Relaxed surfaces of Ni7V16O48 (P-1)

Miller indices refer to the conventional cell with roughly a = 7.0 Å, b = 18.4 Å, c = 6.5 Å, alpha = 105.8°, beta = 103.9°, gamma = 90.2°. A slab's termination, or an adsorbate's site, needn't be the most stable one. Unless it was free, the lattice is the bulk crystal's, which may come from another functional.

A (010) slab (7 Ni, 48 O and 16 V atoms, net moment 14 μB), relaxed in r2SCAN+U:
71
Lattice="6.6049 0 0 -1.7165 6.7003 0 0 0 32.8031" pbc="T T F"
O 1.95 1.541 7.022
O 4.148 6.008 7.591
O 4.604 1.631 7.957
V 2.817 1.685 8.33
V 5.12 0.083 8.74
O 3.129 0.045 9.033
O 1.94 2.625 9.489
O 6.339 0.756 9.914
O 0.098 4.569 9.902
O 3.033 5.31 9.948
Ni 0.046 2.591 9.961
O 4.715 3.057 10.122
V 1.128 5.646 10.559
V 3.707 3.993 11.06
O 0.27 6.688 11.545
O 0.295 2.318 11.943
O 1.872 4.564 11.858
Ni 0.075 0.199 11.963
O 4.718 4.824 12.097
O 4.764 0.5 12.229
O 3.124 2.619 12.166
V 1.285 3.239 12.956
V 3.787 1.328 13.272
O 0.289 4.104 13.972
O 1.92 1.955 14.08
O -1.437 6.436 14.089
Ni 4.955 4.307 14.208
O 4.783 2.183 14.313
O 1.42 6.655 14.307
O 3.013 4.491 14.433
V 1.271 0.604 15.121
V 2.044 5.38 15.459
O 0.29 1.463 16.152
O 5.165 3.823 16.326
O 0.201 6.024 16.251
Ni 4.967 1.681 16.399
O 3.057 6.238 16.473
O 1.415 4.042 16.554
O 3.039 1.899 16.653
V -0.429 4.68 17.342
V 2.069 2.77 17.688
O -1.403 5.564 18.368
O 5.152 1.168 18.489
O 0.198 3.399 18.492
Ni 3.261 5.754 18.579
O 1.428 1.415 18.738
O 3.063 3.635 18.71
O 1.324 5.953 18.839
V -0.45 2.02 19.525
V 2.064 0.139 19.857
O 0.221 0.725 20.629
O 5.19 2.851 20.574
O 3.503 5.215 20.729
O 3.07 1.032 20.872
Ni 3.288 3.118 20.918
O -0.256 5.499 20.956
O 1.367 3.395 21.285
V 4.52 6.042 21.74
V 0.501 4.441 22.245
O 5.251 0.357 22.662
Ni 3.4 0.695 22.872
O 5.193 4.745 22.856
O 1.549 5.55 22.893
O 3.641 2.546 22.966
O 1.573 0.824 23.303
O 0.26 3.366 23.762
V 4.895 3.195 24.101
V 0.704 1.765 24.491
O 5.547 1.701 24.905
O 4.213 4.005 25.256
O 1.606 1.991 25.759

A (010) slab (7 Ni, 48 O and 16 V atoms, net moment 12 μB), relaxed in r2SCAN+U:
71
Lattice="6.6049 0 0 -1.7165 6.7003 0 0 0 32.8031" pbc="T T F"
O 1.755 1.396 5.801
O 4.034 6.079 6.312
O 4.415 1.683 6.67
V 2.652 1.613 7.074
V 5.074 0.187 7.47
O 3.099 0.006 7.794
O 1.791 2.56 8.262
O 6.339 0.837 8.59
Ni -0.037 2.691 8.691
O 0.085 4.536 8.66
O 3.065 5.347 8.721
O 4.717 3.022 8.907
V 1.14 5.637 9.312
V 3.73 4.037 9.825
O 0.28 6.683 10.278
Ni 0.076 0.26 10.643
O 1.893 4.571 10.595
O 0.292 2.349 10.685
O 4.749 4.855 10.845
O 3.145 2.659 10.945
O 4.777 0.526 10.987
V 1.296 3.237 11.706
V 3.808 1.351 12.037
O 0.319 4.124 12.725
O 1.92 1.949 12.814
O -1.42 6.446 12.846
Ni 4.984 4.321 12.981
O 4.808 2.195 13.083
O 1.451 6.678 13.082
O 3.04 4.502 13.19
V 1.287 0.601 13.879
V 2.066 5.383 14.219
O 0.314 1.468 14.916
O 0.214 6.017 15.002
O 5.187 3.836 15.079
Ni 4.99 1.682 15.162
O 3.076 6.229 15.246
O 1.443 4.048 15.323
O 3.061 1.897 15.409
V -0.408 4.682 16.106
V 2.087 2.763 16.445
O -1.383 5.563 17.134
O 5.171 1.17 17.242
O 0.205 3.387 17.242
Ni 3.278 5.745 17.345
O 1.454 1.416 17.509
O 3.076 3.619 17.479
O 1.338 5.941 17.598
V -0.434 2.014 18.288
V 2.077 0.128 18.617
O 5.203 2.839 19.338
O 0.229 0.706 19.38
O 3.514 5.211 19.478
O 3.083 1.016 19.638
Ni 3.299 3.105 19.68
O -0.236 5.494 19.728
O 1.377 3.382 20.045
V 4.532 6.029 20.499
V 0.517 4.427 21.01
O 5.261 0.343 21.418
Ni 3.411 0.674 21.632
O 5.197 4.718 21.602
O 3.639 2.528 21.735
O 1.572 5.528 21.663
O 1.581 0.803 22.062
O 0.274 3.357 22.527
V 4.905 3.177 22.853
V 0.722 1.752 23.248
O 5.564 1.682 23.655
O 4.229 3.987 24.012
O 1.621 1.971 24.52

A (010) slab with H added as an adsorbate (1 H, 7 Ni, 48 O and 16 V atoms, net moment 13 μB), relaxed in r2SCAN+U with the first 21 atoms held:
72
Lattice="6.6049 0 0 -1.7165 6.7003 0 0 0 32.8031" pbc="T T F"
O 1.755 1.396 5.801
O 4.034 6.079 6.312
O 4.415 1.683 6.67
V 2.652 1.613 7.074
V 5.074 0.187 7.47
O 3.099 0.006 7.794
O 1.791 2.56 8.262
O 6.339 0.837 8.59
Ni -0.037 2.691 8.691
O 0.085 4.536 8.66
O 3.065 5.347 8.721
O 4.717 3.022 8.907
V 1.14 5.637 9.312
V 3.73 4.037 9.825
O 0.28 6.683 10.278
Ni 0.076 0.26 10.643
O 1.893 4.571 10.595
O 0.292 2.349 10.685
O 4.749 4.855 10.845
O 3.145 2.659 10.945
O 4.777 0.526 10.987
V 1.299 3.236 11.705
V 3.812 1.354 12.039
O 0.323 4.123 12.724
O 1.93 1.956 12.823
O -1.42 6.44 12.855
Ni 4.989 4.322 12.982
O 4.815 2.202 13.078
O 1.446 6.673 13.068
O 3.046 4.508 13.191
V 1.29 0.604 13.876
V 2.07 5.391 14.216
O 0.32 1.473 14.912
O 0.228 6.03 15.007
O 5.193 3.836 15.086
Ni 4.998 1.692 15.165
O 3.081 6.249 15.234
O 1.442 4.049 15.309
O 3.07 1.906 15.411
V -0.399 4.691 16.103
V 2.093 2.774 16.442
O -1.373 5.58 17.125
O 5.191 1.183 17.261
O 0.219 3.411 17.253
Ni 3.288 5.763 17.33
O 1.445 1.418 17.489
O 3.086 3.642 17.46
O 1.35 5.953 17.583
V -0.417 2.04 18.301
V 2.08 0.135 18.598
O 5.208 2.858 19.346
O 0.245 0.733 19.411
O 3.542 5.226 19.474
O 3.08 1.029 19.607
Ni 3.293 3.119 19.676
O -0.246 5.489 19.696
O 1.365 3.333 19.986
V 4.605 6.007 20.463
V 0.527 4.371 20.995
O 5.261 0.279 21.495
Ni 3.277 0.691 21.592
O 5.214 4.761 21.592
O 1.575 5.432 21.614
O 3.627 2.646 21.725
O 1.431 0.788 22.196
H 5.488 0.731 22.401
O 0.246 3.377 22.548
V 4.867 3.221 22.807
V 0.734 1.815 23.352
O 5.53 1.596 23.551
O 4.243 3.991 24.021
O 1.63 1.997 24.639

A (010) slab with H added as an adsorbate (1 H, 7 Ni, 48 O and 16 V atoms, net moment 13 μB), relaxed in r2SCAN+U with the first 21 atoms held:
72
Lattice="6.6049 0 0 -1.7165 6.7003 0 0 0 32.8031" pbc="T T F"
O 1.755 1.396 5.801
O 4.034 6.079 6.312
O 4.415 1.683 6.67
V 2.652 1.613 7.074
V 5.074 0.187 7.47
O 3.099 0.006 7.794
O 1.791 2.56 8.262
O 6.339 0.837 8.59
Ni -0.037 2.691 8.691
O 0.085 4.536 8.66
O 3.065 5.347 8.721
O 4.717 3.022 8.907
V 1.14 5.637 9.312
V 3.73 4.037 9.825
O 0.28 6.683 10.278
Ni 0.076 0.26 10.643
O 1.893 4.571 10.595
O 0.292 2.349 10.685
O 4.749 4.855 10.845
O 3.145 2.659 10.945
O 4.777 0.526 10.987
V 1.3 3.235 11.704
V 3.815 1.355 12.041
O 0.326 4.121 12.724
O 1.934 1.956 12.823
O -1.415 6.44 12.858
Ni 4.994 4.322 12.981
O 4.821 2.204 13.077
O 1.452 6.675 13.072
O 3.054 4.512 13.196
V 1.298 0.603 13.878
V 2.081 5.394 14.222
O 0.331 1.472 14.918
O 0.237 6.028 15.008
O 5.202 3.831 15.089
Ni 5.009 1.693 15.169
O 3.091 6.252 15.24
O 1.452 4.048 15.311
O 3.079 1.902 15.409
V -0.393 4.692 16.103
V 2.104 2.77 16.44
O -1.368 5.579 17.123
O 5.206 1.193 17.268
O 0.231 3.417 17.259
Ni 3.298 5.758 17.347
O 1.464 1.427 17.504
O 3.104 3.633 17.457
O 1.364 5.973 17.583
V -0.403 2.05 18.306
V 2.101 0.137 18.616
O 0.267 0.733 19.402
O 5.22 2.859 19.366
O 3.491 5.224 19.457
Ni 3.294 3.13 19.636
O 3.089 1.018 19.658
O -0.219 5.483 19.686
O 1.361 3.324 19.949
V 4.543 6.045 20.453
V 0.514 4.363 20.946
O 5.369 0.308 21.459
Ni 3.435 0.684 21.636
O 5.26 4.782 21.617
O 1.55 5.414 21.639
O 3.543 2.662 21.714
O 0.197 3.243 22.463
O 1.532 0.606 22.585
V 4.735 3.319 22.779
H -0.301 6.372 22.813
V 0.411 1.828 23.481
O 5.298 1.786 23.75
O 4.046 4.19 23.895
O 1.114 2.219 24.829

A (010) slab with H added as an adsorbate (1 H, 7 Ni, 48 O and 16 V atoms, net moment 13 μB), relaxed in r2SCAN+U with the first 21 atoms held:
72
Lattice="6.6049 0 0 -1.7165 6.7003 0 0 0 32.8031" pbc="T T F"
O 1.755 1.396 5.801
O 4.034 6.079 6.312
O 4.415 1.683 6.67
V 2.652 1.613 7.074
V 5.074 0.187 7.47
O 3.099 0.006 7.794
O 1.791 2.56 8.262
O 6.339 0.837 8.59
Ni -0.037 2.691 8.691
O 0.085 4.536 8.66
O 3.065 5.347 8.721
O 4.717 3.022 8.907
V 1.14 5.637 9.312
V 3.73 4.037 9.825
O 0.28 6.683 10.278
Ni 0.076 0.26 10.643
O 1.893 4.571 10.595
O 0.292 2.349 10.685
O 4.749 4.855 10.845
O 3.145 2.659 10.945
O 4.777 0.526 10.987
V 1.299 3.236 11.705
V 3.814 1.356 12.04
O 0.324 4.122 12.723
O 1.934 1.958 12.823
O -1.417 6.44 12.86
Ni 4.992 4.323 12.983
O 4.819 2.205 13.076
O 1.449 6.675 13.07
O 3.052 4.514 13.197
V 1.296 0.605 13.877
V 2.079 5.398 14.222
O 0.33 1.48 14.915
O 0.235 6.034 15.01
O 5.198 3.835 15.089
Ni 5.008 1.698 15.166
O 3.089 6.258 15.237
O 1.448 4.051 15.31
O 3.077 1.911 15.404
V -0.396 4.696 16.106
V 2.094 2.77 16.432
O -1.371 5.584 17.123
O 5.194 1.201 17.259
O 0.225 3.423 17.26
Ni 3.299 5.772 17.358
O 1.45 1.425 17.478
O 3.091 3.635 17.468
O 1.362 5.977 17.582
V -0.413 2.047 18.305
V 2.095 0.149 18.606
O 0.255 0.735 19.383
O 5.213 2.859 19.368
Ni 3.289 3.181 19.539
O 3.549 5.244 19.466
O 3.088 1.06 19.616
O -0.2 5.504 19.696
O 1.36 3.325 19.952
V 4.566 6.072 20.511
V 0.494 4.362 20.943
O 5.288 0.323 21.438
Ni 3.318 0.627 21.598
O 5.226 4.699 21.588
O 1.578 5.347 21.665
O 3.461 2.69 21.807
O 1.368 0.658 22.025
H 2.629 3.057 22.139
O 0.237 3.205 22.472
V 4.926 3.298 22.903
V 0.484 1.536 23.193
O 5.305 1.731 23.647
O 4.415 4.188 24.084
O 1.414 1.726 24.452

A (010) slab with H added as an adsorbate (1 H, 7 Ni, 48 O and 16 V atoms, net moment 11 μB), relaxed in r2SCAN+U with the first 21 atoms held:
72
Lattice="6.6049 0 0 -1.7165 6.7003 0 0 0 32.8031" pbc="T T F"
O 1.755 1.396 5.801
O 4.034 6.079 6.312
O 4.415 1.683 6.67
V 2.652 1.613 7.074
V 5.074 0.187 7.47
O 3.099 0.006 7.794
O 1.791 2.56 8.262
O 6.339 0.837 8.59
Ni -0.037 2.691 8.691
O 0.085 4.536 8.66
O 3.065 5.347 8.721
O 4.717 3.022 8.907
V 1.14 5.637 9.312
V 3.73 4.037 9.825
O 0.28 6.683 10.278
Ni 0.076 0.26 10.643
O 1.893 4.571 10.595
O 0.292 2.349 10.685
O 4.749 4.855 10.845
O 3.145 2.659 10.945
O 4.777 0.526 10.987
V 1.297 3.238 11.705
V 3.808 1.351 12.038
O 0.32 4.124 12.725
O 1.929 1.957 12.822
O -1.427 6.44 12.85
Ni 4.985 4.324 12.982
O 4.809 2.203 13.077
O 1.438 6.671 13.066
O 3.041 4.506 13.192
V 1.283 0.607 13.871
V 2.061 5.385 14.215
O 0.311 1.483 14.899
O 0.216 6.042 15.013
O 5.195 3.854 15.088
Ni 4.992 1.699 15.154
O 3.072 6.249 15.228
O 1.434 4.051 15.314
O 3.071 1.925 15.416
V -0.408 4.712 16.116
V 2.077 2.767 16.448
O 5.156 1.18 17.245
O 0.198 3.407 17.248
O -1.403 5.568 17.152
Ni 3.255 5.761 17.324
O 1.403 1.403 17.447
O 3.049 3.637 17.503
O 1.31 5.898 17.555
V -0.443 2.042 18.267
V 2.081 0.131 18.577
O 5.208 2.88 19.318
O 0.227 0.74 19.401
O 3.13 1.076 19.404
Ni 3.289 3.107 19.629
O 3.541 5.263 19.584
O -0.197 5.529 19.811
O 1.391 3.408 20.069
V 4.647 6.066 20.495
V 0.551 4.379 21.122
O 3.654 2.522 21.634
O 5.526 0.345 21.735
O 5.276 4.775 21.666
Ni 3.513 0.626 21.797
O 1.584 5.481 21.803
O 1.651 0.852 21.877
O 0.098 3.097 22.483
V 0.329 1.289 22.847
V 4.668 3.348 22.781
O 5.032 1.818 23.797
O 3.85 4.209 23.819
O 0.8 0.957 24.317
H 5.06 1.894 24.757

A (010) slab with H added as an adsorbate (1 H, 7 Ni, 48 O and 16 V atoms, net moment 13 μB), relaxed in r2SCAN+U with the first 21 atoms held:
72
Lattice="6.6049 0 0 -1.7165 6.7003 0 0 0 32.8031" pbc="T T F"
O 1.755 1.396 5.801
O 4.034 6.079 6.312
O 4.415 1.683 6.67
V 2.652 1.613 7.074
V 5.074 0.187 7.47
O 3.099 0.006 7.794
O 1.791 2.56 8.262
O 6.339 0.837 8.59
Ni -0.037 2.691 8.691
O 0.085 4.536 8.66
O 3.065 5.347 8.721
O 4.717 3.022 8.907
V 1.14 5.637 9.312
V 3.73 4.037 9.825
O 0.28 6.683 10.278
Ni 0.076 0.26 10.643
O 1.893 4.571 10.595
O 0.292 2.349 10.685
O 4.749 4.855 10.845
O 3.145 2.659 10.945
O 4.777 0.526 10.987
V 1.299 3.237 11.704
V 3.812 1.354 12.04
O 0.324 4.125 12.723
O 1.933 1.96 12.823
O -1.421 6.443 12.855
Ni 4.99 4.325 12.98
O 4.817 2.204 13.077
O 1.445 6.675 13.07
O 3.047 4.512 13.192
V 1.292 0.607 13.874
V 2.071 5.391 14.22
O 0.327 1.481 14.911
O 0.23 6.043 15.013
O 5.196 3.85 15.082
Ni 5.005 1.701 15.161
O 3.081 6.254 15.234
O 1.441 4.052 15.31
O 3.081 1.926 15.416
V -0.403 4.708 16.104
V 2.092 2.772 16.447
O -1.386 5.582 17.131
O 5.191 1.198 17.242
O 0.216 3.42 17.246
Ni 3.279 5.782 17.335
O 1.462 1.425 17.497
O 3.069 3.66 17.48
O 1.338 5.942 17.589
V -0.434 2.07 18.288
V 2.09 0.127 18.621
O 5.167 2.885 19.309
O 0.226 0.75 19.382
O 3.507 5.29 19.523
O 3.128 1.005 19.596
Ni 3.232 3.168 19.59
O -0.24 5.502 19.744
O 1.297 3.353 19.969
V 4.615 6.074 20.468
V 0.474 4.304 21.072
Ni 3.395 0.689 21.62
O 3.483 2.737 21.566
O 5.227 4.808 21.629
O 5.449 0.324 21.656
O 1.513 5.364 21.741
O 1.447 0.819 21.892
O -0.042 3.075 22.453
V 4.547 3.403 22.733
V 0.133 1.266 22.835
O 4.75 1.743 23.631
O 3.8 4.271 23.82
O 0.536 0.922 24.327
H 4.721 1.747 24.595

A (010) slab with H added as an adsorbate (1 H, 7 Ni, 48 O and 16 V atoms, net moment 11 μB), relaxed in r2SCAN+U with the first 21 atoms held:
72
Lattice="6.6049 0 0 -1.7165 6.7003 0 0 0 32.8031" pbc="T T F"
O 1.755 1.396 5.801
O 4.034 6.079 6.312
O 4.415 1.683 6.67
V 2.652 1.613 7.074
V 5.074 0.187 7.47
O 3.099 0.006 7.794
O 1.791 2.56 8.262
O 6.339 0.837 8.59
Ni -0.037 2.691 8.691
O 0.085 4.536 8.66
O 3.065 5.347 8.721
O 4.717 3.022 8.907
V 1.14 5.637 9.312
V 3.73 4.037 9.825
O 0.28 6.683 10.278
Ni 0.076 0.26 10.643
O 1.893 4.571 10.595
O 0.292 2.349 10.685
O 4.749 4.855 10.845
O 3.145 2.659 10.945
O 4.777 0.526 10.987
V 1.298 3.237 11.705
V 3.81 1.353 12.038
O 0.321 4.123 12.724
O 1.93 1.957 12.822
O -1.423 6.44 12.852
Ni 4.987 4.324 12.984
O 4.812 2.204 13.077
O 1.442 6.673 13.066
O 3.044 4.511 13.194
V 1.286 0.605 13.875
V 2.067 5.395 14.216
O 0.312 1.48 14.903
O 0.221 6.036 15.01
O 5.196 3.842 15.094
Ni 4.993 1.698 15.161
O 3.078 6.255 15.231
O 1.44 4.053 15.309
O 3.064 1.911 15.406
V -0.402 4.701 16.117
V 2.083 2.774 16.434
O -1.389 5.574 17.141
O 5.168 1.181 17.269
O 0.213 3.411 17.256
Ni 3.273 5.756 17.339
O 1.405 1.414 17.448
O 3.079 3.625 17.475
O 1.333 5.934 17.562
V -0.416 2.024 18.29
V 2.091 0.165 18.574
O 0.256 0.739 19.425
O 5.256 2.879 19.356
O 3.11 1.107 19.454
O 3.559 5.209 19.498
Ni 3.345 3.119 19.588
O -0.191 5.534 19.754
O 1.46 3.413 20.018
V 4.569 6.036 20.513
V 0.584 4.466 20.965
O 5.312 0.281 21.481
O 5.279 4.706 21.676
O 1.602 5.516 21.715
O 3.805 2.454 21.823
Ni 3.531 0.614 21.861
O 1.717 0.833 22.388
O 0.397 3.316 22.485
V 4.997 3.18 22.828
V 0.883 1.904 23.376
O 5.832 1.654 23.742
O 4.241 3.805 24.082
H 2.693 2.835 24.677
O 1.812 2.411 24.754

A (010) slab with H added as an adsorbate (1 H, 7 Ni, 48 O and 16 V atoms, net moment 13 μB), relaxed in r2SCAN+U with the first 21 atoms held:
72
Lattice="6.6049 0 0 -1.7165 6.7003 0 0 0 32.8031" pbc="T T F"
O 1.755 1.396 5.801
O 4.034 6.079 6.312
O 4.415 1.683 6.67
V 2.652 1.613 7.074
V 5.074 0.187 7.47
O 3.099 0.006 7.794
O 1.791 2.56 8.262
O 6.339 0.837 8.59
Ni -0.037 2.691 8.691
O 0.085 4.536 8.66
O 3.065 5.347 8.721
O 4.717 3.022 8.907
V 1.14 5.637 9.312
V 3.73 4.037 9.825
O 0.28 6.683 10.278
Ni 0.076 0.26 10.643
O 1.893 4.571 10.595
O 0.292 2.349 10.685
O 4.749 4.855 10.845
O 3.145 2.659 10.945
O 4.777 0.526 10.987
V 1.299 3.236 11.704
V 3.814 1.356 12.04
O 0.325 4.123 12.723
O 1.933 1.957 12.823
O -1.417 6.441 12.856
Ni 4.992 4.322 12.981
O 4.819 2.204 13.077
O 1.448 6.675 13.069
O 3.052 4.513 13.194
V 1.295 0.604 13.876
V 2.077 5.396 14.219
O 0.327 1.475 14.913
O 0.234 6.031 15.007
O 5.197 3.833 15.086
Ni 5.005 1.693 15.167
O 3.086 6.255 15.237
O 1.448 4.049 15.305
O 3.075 1.904 15.405
V -0.398 4.693 16.102
V 2.098 2.773 16.431
O -1.375 5.582 17.118
O 5.194 1.193 17.268
O 0.227 3.419 17.254
Ni 3.293 5.762 17.352
O 1.447 1.422 17.481
O 3.097 3.63 17.456
O 1.356 5.972 17.583
V -0.406 2.044 18.303
V 2.086 0.15 18.598
O 0.259 0.743 19.405
O 5.232 2.874 19.362
O 3.512 5.219 19.456
O 3.075 1.05 19.623
Ni 3.312 3.145 19.61
O -0.236 5.493 19.673
O 1.39 3.349 19.952
V 4.531 6.049 20.486
V 0.516 4.404 20.908
O 5.293 0.304 21.416
Ni 3.362 0.678 21.599
O 5.229 4.763 21.642
O 1.547 5.433 21.628
O 3.648 2.621 21.745
O 1.461 0.815 22.362
O 0.263 3.299 22.444
V 4.841 3.265 22.785
V 0.649 1.872 23.352
O 5.571 1.692 23.689
O 4.088 3.915 24.024
O 1.593 2.356 24.739
H 2.478 2.763 24.67

A (010) slab with H added as an adsorbate (1 H, 7 Ni, 48 O and 16 V atoms, net moment 13 μB), relaxed in r2SCAN+U with the first 21 atoms held:
72
Lattice="6.6049 0 0 -1.7165 6.7003 0 0 0 32.8031" pbc="T T F"
O 1.755 1.396 5.801
O 4.034 6.079 6.312
O 4.415 1.683 6.67
V 2.652 1.613 7.074
V 5.074 0.187 7.47
O 3.099 0.006 7.794
O 1.791 2.56 8.262
O 6.339 0.837 8.59
Ni -0.037 2.691 8.691
O 0.085 4.536 8.66
O 3.065 5.347 8.721
O 4.717 3.022 8.907
V 1.14 5.637 9.312
V 3.73 4.037 9.825
O 0.28 6.683 10.278
Ni 0.076 0.26 10.643
O 1.893 4.571 10.595
O 0.292 2.349 10.685
O 4.749 4.855 10.845
O 3.145 2.659 10.945
O 4.777 0.526 10.987
V 1.296 3.238 11.706
V 3.806 1.348 12.037
O 0.318 4.125 12.724
O 1.919 1.949 12.814
O -1.424 6.448 12.847
Ni 4.981 4.318 12.98
O 4.808 2.191 13.083
O 1.445 6.675 13.08
O 3.035 4.498 13.184
V 1.288 0.601 13.876
V 2.056 5.37 14.215
O 0.323 1.471 14.922
O 0.209 6.015 14.999
O 5.18 3.838 15.07
Ni 4.993 1.678 15.16
O 3.066 6.221 15.241
O 1.433 4.036 15.314
O 3.06 1.888 15.404
V -0.42 4.686 16.102
V 2.067 2.733 16.435
O -1.405 5.555 17.129
O 5.18 1.173 17.23
O 0.183 3.38 17.231
Ni 3.255 5.749 17.326
O 1.458 1.405 17.52
O 3.042 3.615 17.472
O 1.315 5.909 17.591
V -0.457 2.042 18.291
V 2.072 0.092 18.633
O 5.122 2.84 19.302
O 0.2 0.703 19.374
O 3.462 5.247 19.478
O 3.095 0.946 19.635
Ni 3.177 3.134 19.568
O -0.264 5.465 19.759
O 1.232 3.311 19.977
V 4.581 6.012 20.426
V 0.428 4.265 21.096
O 3.401 2.768 21.53
O 5.434 0.278 21.606
O 5.175 4.765 21.618
Ni 3.394 0.69 21.692
O 1.467 5.319 21.765
O 1.453 0.813 21.989
O -0.137 3.019 22.487
V 4.482 3.36 22.714
V 0.063 1.204 22.827
O 4.542 1.599 23.5
O 3.771 4.202 23.842
O 0.33 0.838 24.344
H 4.452 1.529 24.457
